Relaxed structures from a DFT study of these cases:
- bis(ethylcyclopentadienyl)ruthenium adsorbed on a full inhibitor layer of bis(dimethylamino)dimethylsilane (bound by SiMe2(NMe2)2 + H* → SiC4H12N* + C2H7N; 1.4 per nm²) on Cu2O(100) with 5.6 bridging OH per nm² (a model of copper's native oxide)
- the reaction Ru(EtCp)2 → C14H17Ru* + H* (by C-H scission, and then H2O leaves to the gas; Ru(EtCp)2 = bis(ethylcyclopentadienyl)ruthenium) at a full inhibitor layer of bis(dimethylamino)dimethylsilane (bound by SiMe2(NMe2)2 + H* → SiC4H12N* + C2H7N; 1.4 per nm²) on Cu2O(100) with 5.6 bridging OH per nm² (a model of copper's native oxide)
- the reaction O-[C4H12NSi]* + Ru(EtCp)2 → O-Ru(EtCp)* + [C4H12NSi]EtCp (Ru(EtCp)2 = bis(ethylcyclopentadienyl)ruthenium) at a full inhibitor layer of bis(dimethylamino)dimethylsilane (bound by SiMe2(NMe2)2 + H* → SiC4H12N* + C2H7N; 1.4 per nm²) on Cu2O(100) with 5.6 bridging OH per nm² (a model of copper's native oxide)
- bis(ethylcyclopentadienyl)ruthenium adsorbed on a full inhibitor layer of bis(dimethylamino)dimethylsilane (bound by SiMe2(NMe2)2 + H* → SiC4H12N* + C2H7N; 1.4 per nm²), less one molecule per cell, on Cu2O(100) with 5.6 bridging OH per nm² (a model of copper's native oxide)
- the reaction Ru(EtCp)2 → C14H17Ru* + H* (by C-H scission, and then H2O leaves to the gas; Ru(EtCp)2 = bis(ethylcyclopentadienyl)ruthenium) at a full inhibitor layer of bis(dimethylamino)dimethylsilane (bound by SiMe2(NMe2)2 + H* → SiC4H12N* + C2H7N; 1.4 per nm²), less one molecule per cell, on Cu2O(100) with 5.6 bridging OH per nm² (a model of copper's native oxide)
- the reaction O-[C4H12NSi]* + Ru(EtCp)2 → O-Ru(EtCp)* + [C4H12NSi]EtCp (Ru(EtCp)2 = bis(ethylcyclopentadienyl)ruthenium) at a full inhibitor layer of bis(dimethylamino)dimethylsilane (bound by SiMe2(NMe2)2 + H* → SiC4H12N* + C2H7N; 1.4 per nm²), less one molecule per cell, on Cu2O(100) with 5.6 bridging OH per nm² (a model of copper's native oxide)

They can include metastable forms and reference structures, such as a clean host or a free molecule. Learned potentials proposed many of the starting structures, and made any amorphous part.

A slab (C4Cu64H27NO40Si), relaxed in r2SCAN+rVV10 with the first 56 atoms held:
137
Lattice="11.9648 0 0 0 11.9648 0 0 0 27.5" pbc="T T F"
H 2.984 0.804 6.008
H 8.967 0.816 6.012
H 5.975 3.802 6.002
H 11.955 3.81 6.005
H 2.991 6.791 6.003
H 8.97 6.787 6
H 5.982 9.79 6.003
H 11.963 9.783 6.015
O 5.976 2.989 6.521
O 11.957 2.994 6.521
O 2.989 5.976 6.522
O 8.971 5.975 6.521
O 5.98 8.975 6.521
O 11.962 8.967 6.53
O 2.984 11.954 6.526
O 8.966 11.963 6.525
Cu 1.565 0.014 7.71
Cu 4.402 0.014 7.711
Cu 7.549 0.019 7.711
Cu 10.384 0.017 7.71
Cu 1.411 3.013 7.706
Cu 4.558 3.011 7.706
Cu 7.394 3.013 7.707
Cu 10.54 3.014 7.707
Cu 1.57 6.001 7.706
Cu 4.406 5.999 7.708
Cu 7.552 5.999 7.706
Cu 10.388 6.001 7.708
Cu 1.416 8.988 7.714
Cu 4.563 8.997 7.706
Cu 7.397 8.995 7.708
Cu 10.542 8.988 7.713
O 5.975 0.001 8.656
O 2.984 2.989 8.651
O 8.967 2.991 8.653
O 5.98 5.982 8.652
O 11.962 5.983 8.652
O 2.992 8.972 8.655
O 8.968 8.971 8.656
O 11.957 11.963 8.655
Cu 2.983 1.487 9.713
Cu 5.978 1.505 9.71
Cu 8.969 1.488 9.714
Cu 11.959 1.503 9.708
Cu 2.985 4.491 9.708
Cu 5.98 4.481 9.716
Cu 8.97 4.493 9.71
Cu 11.96 4.482 9.714
Cu 2.989 7.469 9.715
Cu 5.978 7.486 9.708
Cu 8.969 7.469 9.718
Cu 11.961 7.485 9.71
Cu 2.986 10.476 9.71
Cu 5.977 10.463 9.717
Cu 8.969 10.476 9.71
Cu 11.958 10.46 9.715
O 8.949 -0.001 10.789
O 6.013 2.989 10.793
O 11.94 2.99 10.79
O 3.018 5.977 10.786
O 8.97 5.978 10.788
O 0.018 8.97 10.79
O 5.943 8.969 10.789
O 2.961 11.961 10.791
Cu 1.481 2.978 11.843
Cu 4.508 2.966 11.845
Cu 10.473 5.957 11.846
Cu 7.453 8.979 11.833
Cu 10.47 8.99 11.829
Cu 1.463 0.011 11.859
Cu 10.43 0.027 11.874
Cu 7.49 2.986 11.893
Cu 10.465 2.991 11.89
Cu 1.529 5.962 11.857
Cu 4.51 5.96 11.86
Cu 7.492 5.965 11.877
Cu 1.495 8.96 11.881
Cu 4.469 8.965 11.888
Cu 4.445 11.938 11.871
Cu 7.451 11.955 11.858
O 11.931 0.05 12.932
O 2.995 2.954 12.891
O 0.02 5.939 12.896
O 5.998 5.936 12.944
O 8.964 9.016 12.875
O 5.948 11.925 12.924
O 8.98 2.995 12.974
O 2.979 8.959 12.966
Cu 8.966 7.421 13.792
Cu 11.899 7.52 13.818
Cu 11.894 10.428 13.847
Cu 2.936 1.401 13.87
Cu 8.946 1.417 13.908
Cu 5.944 1.53 13.873
Cu 0.006 1.6 13.914
Cu 0.027 4.398 13.89
Cu 5.965 4.361 13.89
Cu 3.05 4.513 13.859
Cu 9.045 4.571 13.915
Cu 3.04 7.363 13.873
Cu 6.013 7.52 13.874
Cu 6.003 10.359 13.883
Cu 2.913 10.54 13.898
Cu 8.906 10.573 13.853
O 3.067 5.927 15.047
O 8.975 6.038 15.02
O 11.817 8.965 14.952
O 2.886 0.001 15.079
O 5.97 2.937 15.07
O 0.02 3.008 15.11
O 5.993 8.936 15.064
O 8.916 11.955 15.088
H 2.025 0.007 15.517
H 3.906 5.952 15.525
H 8.076 0.023 15.564
H 5.147 2.922 15.574
H 0.853 3.021 15.599
H 9.758 6.2 15.572
H 6.816 8.917 15.569
H 9.108 9.227 16.219
Si 11.818 8.822 16.591
H 1.538 7.003 16.744
H 2.269 8.598 16.814
H 10.865 11.115 16.765
H 8.355 7.763 16.885
N 10.452 7.839 17.046
C 9.153 8.5 17.039
C 1.417 8.005 17.163
H 0.625 11.107 17.152
C 11.654 10.553 17.273
H 9.735 6.111 17.998
H 8.95 9.036 17.978
H 11.489 6.316 18.055
C 10.539 6.847 18.107
H 1.48 7.939 18.252
H 11.428 10.541 18.343
H 10.444 7.288 19.112

A slab (C18Cu64H45NO40RuSi), relaxed in r2SCAN+rVV10 with the first 56 atoms held:
170
Lattice="11.9648 0 0 0 11.9648 0 0 0 30" pbc="T T F"
H 2.984 0.804 6.008
H 8.967 0.816 6.012
H 5.975 3.802 6.002
H 11.955 3.81 6.005
H 2.991 6.791 6.003
H 8.97 6.787 6
H 5.982 9.79 6.003
H 11.963 9.783 6.015
O 5.976 2.989 6.521
O 11.957 2.994 6.521
O 2.989 5.976 6.522
O 8.971 5.975 6.521
O 5.98 8.975 6.521
O 11.962 8.967 6.53
O 2.984 11.954 6.526
O 8.966 11.963 6.525
Cu 1.565 0.014 7.71
Cu 4.402 0.014 7.711
Cu 7.549 0.019 7.712
Cu 10.384 0.017 7.71
Cu 1.411 3.013 7.706
Cu 4.558 3.011 7.706
Cu 7.394 3.013 7.707
Cu 10.54 3.014 7.707
Cu 1.57 6.001 7.707
Cu 4.406 5.999 7.709
Cu 7.552 5.999 7.706
Cu 10.388 6.001 7.708
Cu 1.416 8.988 7.714
Cu 4.563 8.997 7.707
Cu 7.397 8.995 7.708
Cu 10.542 8.988 7.713
O 5.975 0.001 8.656
O 2.984 2.989 8.651
O 8.967 2.991 8.653
O 5.98 5.982 8.652
O 11.962 5.983 8.652
O 2.992 8.972 8.655
O 8.968 8.971 8.656
O 11.957 11.963 8.655
Cu 2.983 1.487 9.713
Cu 5.978 1.505 9.71
Cu 8.969 1.488 9.714
Cu 11.959 1.503 9.708
Cu 2.985 4.491 9.708
Cu 5.98 4.481 9.716
Cu 8.97 4.493 9.71
Cu 11.96 4.482 9.714
Cu 2.989 7.469 9.715
Cu 5.978 7.486 9.708
Cu 8.969 7.469 9.718
Cu 11.961 7.485 9.71
Cu 2.986 10.476 9.71
Cu 5.977 10.463 9.717
Cu 8.969 10.476 9.71
Cu 11.958 10.46 9.715
O 8.865 -0.001 10.787
O 0.036 2.988 10.787
O 6.029 2.991 10.804
O 3.026 5.98 10.777
O 8.945 5.981 10.794
O 0.033 8.966 10.793
O 5.933 8.97 10.783
O 3.002 11.959 10.796
Cu 1.544 2.935 11.849
Cu 4.522 2.954 11.849
Cu 7.559 3.033 11.823
Cu 1.534 5.932 11.84
Cu 10.469 5.935 11.828
Cu 7.433 8.968 11.835
Cu 10.468 8.955 11.816
Cu 1.463 11.931 11.814
Cu 10.396 11.935 11.798
Cu 4.464 0.026 11.922
Cu 7.42 0.069 11.933
Cu 10.508 2.996 11.86
Cu 4.491 5.926 11.88
Cu 7.461 5.973 11.886
Cu 1.513 8.964 11.893
Cu 4.477 9.011 11.899
O 11.898 11.883 12.846
O 3.042 2.883 12.922
O 9.021 3.039 12.944
O 0.024 5.864 12.87
O 8.95 8.982 12.858
O 5.941 0.079 13.023
O 5.966 5.909 12.972
O 3.002 9.018 12.986
Cu 2.954 4.541 13.734
Cu 2.677 1.279 13.827
Cu 9.193 1.408 13.783
Cu 11.944 1.483 13.83
Cu 8.981 7.424 13.829
Cu 11.899 7.463 13.76
Cu 11.837 10.316 13.824
Cu 8.987 10.547 13.823
Cu 0.055 4.307 13.855
Cu 6.4 4.39 13.892
Cu 9.175 4.627 13.896
Cu 3.003 7.404 13.853
Cu 6.042 7.505 13.876
Cu 6.046 10.398 13.856
Cu 2.613 10.534 13.946
Cu 5.167 0.86 14.524
H 7.316 2.288 14.745
O 9.019 0.017 14.995
O 0.012 2.89 15.048
O 2.979 5.936 14.976
O 11.73 8.856 14.952
O 6.049 8.952 15.018
O 2.058 11.912 15.04
O 6.924 3.089 15.146
O 9.093 6.057 15.06
H 3.809 5.898 15.47
H 6.868 8.961 15.528
H 0.835 2.827 15.552
H 9.891 6.281 15.588
H 9.799 11.935 15.562
H 3.368 3.411 15.667
H 2.63 0.041 15.816
H 6.238 2.761 15.796
C 4.441 1.484 16.138
H 0.843 6.034 16.224
C 3.544 2.599 16.366
H 6.815 11.61 16.367
Si 11.745 8.636 16.577
H 2.193 8.074 16.657
H 11.523 4.985 16.834
H 6.602 5.01 16.887
N 11.093 7.047 16.944
H 9.665 9.962 16.926
H 4.589 10.598 16.867
C 0.079 5.935 16.999
H 1.914 9.784 16.986
H 11.136 10.928 17.129
C 1.537 8.775 17.181
C 4.361 0.688 17.349
C 10.676 9.957 17.343
C 6.536 11.323 17.384
C 2.908 2.478 17.642
H 6.949 10.33 17.58
C 5.024 11.323 17.569
H 7.984 2.837 17.675
C 6.411 4.429 17.779
Ru 5.034 2.725 17.933
H 9.559 5.942 17.865
H 9.306 7.685 17.861
H 0.591 5.877 17.973
C 10.062 6.909 17.97
H 7.008 0.071 18.063
H 2.186 3.159 18.07
C 7.152 3.281 18.203
C 3.423 1.293 18.251
H 1.623 8.582 18.255
H 10.597 9.866 18.429
H 4.771 10.965 18.572
H 4.697 5.498 18.745
C 5.42 4.696 18.769
H 10.473 6.962 18.99
H 3.153 0.91 19.225
C 6.634 2.836 19.458
H 7.896 1.154 19.722
C 5.551 3.712 19.797
H 5.579 0.355 20.255
C 7.215 1.762 20.323
H 4.942 3.647 20.686
C 6.183 0.871 21.002
H 7.837 2.243 21.088
H 6.666 0.126 21.636
H 5.507 1.454 21.63

A slab (C18Cu64H45NO40RuSi), relaxed in r2SCAN+rVV10 with the first 56 atoms held:
170
Lattice="11.9648 0 0 0 11.9648 0 0 0 30" pbc="T T F"
H 2.984 0.804 6.008
H 8.967 0.816 6.012
H 5.975 3.802 6.002
H 11.955 3.81 6.005
H 2.991 6.791 6.003
H 8.97 6.787 6
H 5.982 9.79 6.003
H 11.963 9.783 6.015
O 5.976 2.989 6.521
O 11.957 2.994 6.521
O 2.989 5.976 6.522
O 8.971 5.975 6.521
O 5.98 8.975 6.521
O 11.962 8.967 6.53
O 2.984 11.954 6.526
O 8.966 11.963 6.525
Cu 1.565 0.014 7.71
Cu 4.402 0.014 7.711
Cu 7.549 0.019 7.712
Cu 10.384 0.017 7.71
Cu 1.411 3.013 7.706
Cu 4.558 3.011 7.706
Cu 7.394 3.013 7.707
Cu 10.54 3.014 7.707
Cu 1.57 6.001 7.707
Cu 4.406 5.999 7.709
Cu 7.552 5.999 7.706
Cu 10.388 6.001 7.708
Cu 1.416 8.988 7.714
Cu 4.563 8.997 7.707
Cu 7.397 8.995 7.708
Cu 10.542 8.988 7.713
O 5.975 0.001 8.656
O 2.984 2.989 8.651
O 8.967 2.991 8.653
O 5.98 5.982 8.652
O 11.962 5.983 8.652
O 2.992 8.972 8.655
O 8.968 8.971 8.656
O 11.957 11.963 8.655
Cu 2.983 1.487 9.713
Cu 5.978 1.505 9.71
Cu 8.969 1.488 9.714
Cu 11.959 1.503 9.708
Cu 2.985 4.491 9.708
Cu 5.98 4.481 9.716
Cu 8.97 4.493 9.71
Cu 11.96 4.482 9.714
Cu 2.989 7.469 9.715
Cu 5.978 7.486 9.708
Cu 8.969 7.469 9.718
Cu 11.961 7.485 9.71
Cu 2.986 10.476 9.71
Cu 5.977 10.463 9.717
Cu 8.969 10.476 9.71
Cu 11.958 10.46 9.715
O 8.859 -0.001 10.784
O 0.047 2.991 10.792
O 6.003 2.991 10.8
O 2.966 5.978 10.777
O 9.006 5.979 10.79
O 0.039 8.966 10.796
O 5.948 8.969 10.79
O 3.001 11.961 10.793
Cu 7.534 3.01 11.808
Cu 4.461 5.984 11.831
Cu 7.496 6.003 11.836
Cu 7.458 8.96 11.837
Cu 10.479 8.967 11.828
Cu 1.461 11.957 11.804
Cu 10.387 11.959 11.797
Cu 7.423 -0.001 11.939
Cu 1.543 2.942 11.873
Cu 4.51 2.956 11.86
Cu 10.508 2.976 11.853
Cu 1.509 5.947 11.887
Cu 10.501 5.939 11.868
Cu 1.514 8.984 11.903
Cu 4.485 9.009 11.904
Cu 4.468 11.911 11.906
O 11.897 11.947 12.831
O 3.044 2.873 12.948
O 8.999 2.974 12.909
O 5.969 6.003 12.869
O 8.968 8.977 12.881
O 0.027 5.904 12.956
O 3.006 9.049 12.994
O 5.938 11.863 13.012
Cu 9.132 1.391 13.837
Cu 11.919 1.535 13.841
Cu 3.046 4.507 13.79
Cu 6.261 4.458 13.794
Cu 3.039 7.425 13.844
Cu 8.991 7.377 13.797
Cu 11.843 7.504 13.836
Cu 11.813 10.38 13.806
Cu 9.022 10.553 13.844
Cu 2.655 1.292 13.865
Cu 0.012 4.34 13.919
Cu 9.115 4.547 13.869
Cu 6.106 7.515 13.894
Cu 6.16 10.257 13.908
Cu 2.573 10.562 13.946
Cu 5.113 0.584 14.52
H 6.479 2.185 14.617
O 6.688 3.076 14.981
O 3.077 5.947 14.956
O 9.026 5.984 15.023
O 11.679 8.948 14.968
O 1.97 11.928 15.04
O 11.914 2.915 15.091
O 6.199 8.869 15.14
O 9.101 11.959 15.061
H 3.909 5.965 15.446
H 9.963 11.94 15.499
H 0.76 2.862 15.615
H 9.812 6.152 15.568
H 7.062 8.834 15.572
H 2.521 0.045 15.834
H 3.952 3.405 15.836
H 6.263 3.03 15.881
C 4.45 1.227 16.137
H 9.059 9.08 16.338
C 3.95 2.539 16.49
Si 11.784 8.783 16.6
H 3.962 10.372 16.584
H 1.58 7.026 16.657
H 2.252 8.647 16.711
H 8.24 1.827 16.796
H 0.291 11.203 16.806
H 8.388 7.557 16.959
N 10.482 7.739 17.103
C 1.439 8.019 17.09
C 9.15 8.327 17.131
H 5.565 10.734 17.125
H 10.571 10.858 17.241
C 4.205 0.397 17.301
C 11.6 10.495 17.322
H 7.357 4.308 17.443
C 4.514 10.894 17.38
C 7.705 2.103 17.695
C 3.405 2.518 17.811
H 7.985 11.367 17.834
Ru 5.523 2.032 17.912
C 7.222 3.41 18.031
H 9.891 5.938 18.013
H 11.627 6.261 18.06
C 10.644 6.726 18.134
H 8.928 8.821 18.089
H 1.553 7.949 18.175
C 3.563 1.191 18.313
H 2.957 3.35 18.335
H 11.855 10.509 18.386
H 4.464 9.199 18.723
C 4.184 10.254 18.72
C 7.365 1.205 18.752
C 7.787 11.74 18.845
H 3.114 10.314 18.935
H 10.53 7.133 19.151
H 9.858 0.222 19.328
H 3.26 0.849 19.292
C 6.585 3.325 19.308
H 6.975 11.133 19.254
H 4.715 10.749 19.537
C 9.034 11.588 19.72
C 6.674 1.969 19.75
H 6.118 4.14 19.841
H 9.363 10.547 19.765
H 6.28 1.579 20.678
H 8.832 11.924 20.739

A slab (C18Cu64H43NO39RuSi), relaxed in r2SCAN+rVV10 with the first 56 atoms held:
167
Lattice="11.9648 0 0 0 11.9648 0 0 0 30" pbc="T T F"
H 2.984 0.804 6.008
H 8.967 0.816 6.012
H 5.975 3.802 6.002
H 11.955 3.81 6.005
H 2.991 6.791 6.003
H 8.97 6.787 6
H 5.982 9.79 6.003
H 11.963 9.783 6.015
O 5.976 2.989 6.521
O 11.957 2.994 6.521
O 2.989 5.976 6.522
O 8.971 5.975 6.521
O 5.98 8.975 6.521
O 11.962 8.967 6.53
O 2.984 11.954 6.526
O 8.966 11.963 6.525
Cu 1.565 0.014 7.71
Cu 4.402 0.014 7.711
Cu 7.549 0.019 7.712
Cu 10.384 0.017 7.71
Cu 1.411 3.013 7.706
Cu 4.558 3.011 7.706
Cu 7.394 3.013 7.707
Cu 10.54 3.014 7.707
Cu 1.57 6.001 7.707
Cu 4.406 5.999 7.709
Cu 7.552 5.999 7.706
Cu 10.388 6.001 7.708
Cu 1.416 8.988 7.714
Cu 4.563 8.997 7.707
Cu 7.397 8.995 7.708
Cu 10.542 8.988 7.713
O 5.975 0.001 8.656
O 2.984 2.989 8.651
O 8.967 2.991 8.653
O 5.98 5.982 8.652
O 11.962 5.983 8.652
O 2.992 8.972 8.655
O 8.968 8.971 8.656
O 11.957 11.963 8.655
Cu 2.983 1.487 9.713
Cu 5.978 1.505 9.71
Cu 8.969 1.488 9.714
Cu 11.959 1.503 9.708
Cu 2.985 4.491 9.708
Cu 5.98 4.481 9.716
Cu 8.97 4.493 9.71
Cu 11.96 4.482 9.714
Cu 2.989 7.469 9.715
Cu 5.978 7.486 9.708
Cu 8.969 7.469 9.718
Cu 11.961 7.485 9.71
Cu 2.986 10.476 9.71
Cu 5.977 10.463 9.717
Cu 8.969 10.476 9.71
Cu 11.958 10.46 9.715
O 6.014 2.991 10.799
O 11.86 2.988 10.773
O 3.152 5.98 10.789
O 8.845 5.981 10.799
O 0.041 8.97 10.788
O 5.914 8.97 10.774
O 3.056 11.958 10.796
O 8.932 11.963 10.793
Cu 1.58 5.974 11.746
Cu 1.428 2.948 11.773
Cu 4.481 2.967 11.815
Cu 10.408 5.974 11.778
Cu 7.429 8.967 11.792
Cu 10.465 8.96 11.787
Cu 1.538 11.941 11.838
Cu 10.46 11.962 11.824
Cu 4.527 0.087 11.915
Cu 7.471 0.126 11.916
Cu 7.476 3.029 11.917
Cu 10.387 3.034 11.875
Cu 1.527 8.969 11.874
Cu 4.466 8.976 11.889
Cu 4.574 5.847 11.982
Cu 7.435 5.847 12.002
O 0.027 5.942 12.728
O 2.935 2.916 12.805
O 8.939 8.979 12.812
O 0.015 11.933 12.873
O 6.001 0.249 13.022
O 8.946 3.106 13.013
O 3.002 8.985 12.981
O 5.998 5.69 13.167
Cu 2.812 4.56 13.646
Cu 11.932 7.498 13.697
Cu 2.876 1.346 13.788
Cu 9.136 1.439 13.784
Cu 0.002 1.553 13.812
Cu 0.002 4.405 13.753
Cu 2.946 7.373 13.849
Cu 6.074 7.431 13.777
Cu 8.994 7.449 13.824
Cu 11.925 10.351 13.806
Cu 6.04 10.546 13.783
Cu 9.036 10.539 13.769
Cu 9.217 4.732 13.882
Cu 2.954 10.556 13.923
Cu 5.691 1.851 13.965
Cu 5.734 4.22 14.339
O 6.074 8.997 14.788
O 2.746 5.902 14.936
O 11.807 8.881 14.909
O 9.159 11.952 14.949
O 11.926 2.999 14.975
O 2.811 0.014 15.091
O 9.176 6.135 15.102
H 6.863 9.001 15.345
H 8.148 3.393 15.399
H 10.015 11.914 15.394
H 0.762 3.004 15.512
H 3.076 3.311 15.513
H 3.497 5.723 15.53
H 3.6 0.095 15.641
C 5.284 2.829 15.628
H 10 6.373 15.58
H 5.062 7.06 15.967
C 3.914 2.987 16.118
H 7.628 1.088 16.337
H 9.474 2.68 16.327
H 0.924 6.064 16.283
C 8.453 3.063 16.397
H 2.306 8.165 16.515
Si 11.86 8.705 16.538
C 6.038 2.407 16.813
H 7.449 6.134 16.775
C 7.479 2.013 16.906
H 11.567 5.066 16.904
C 5.251 6.54 16.898
H 2.03 9.867 16.863
H 9.8 10.059 16.919
H 8.451 3.954 17.025
N 11.198 7.139 16.964
C 0.152 6.005 17.053
C 1.67 8.856 17.077
H 11.28 11.013 17.087
Ru 5.158 4.366 17.276
C 6.53 6.079 17.347
C 10.82 10.045 17.311
C 3.827 2.645 17.492
H 9.398 7.814 17.835
C 5.137 2.281 17.912
H 9.662 6.073 17.908
C 4.296 6.279 17.922
H 3.243 6.511 17.886
H 7.702 1.77 17.951
H 0.646 5.951 18.037
C 10.158 7.046 17.981
H 2.935 2.656 18.101
H 1.81 8.661 18.144
H 10.768 9.958 18.399
C 6.375 5.549 18.668
H 5.418 1.953 18.902
H 8.185 4.479 18.991
C 4.986 5.661 19.008
H 10.557 7.139 19.003
C 7.467 5.063 19.572
H 4.537 5.338 19.934
H 8.02 5.937 19.939
H 6.389 3.39 20.43
C 6.981 4.245 20.761
H 7.823 3.869 21.343
H 6.359 4.843 21.429
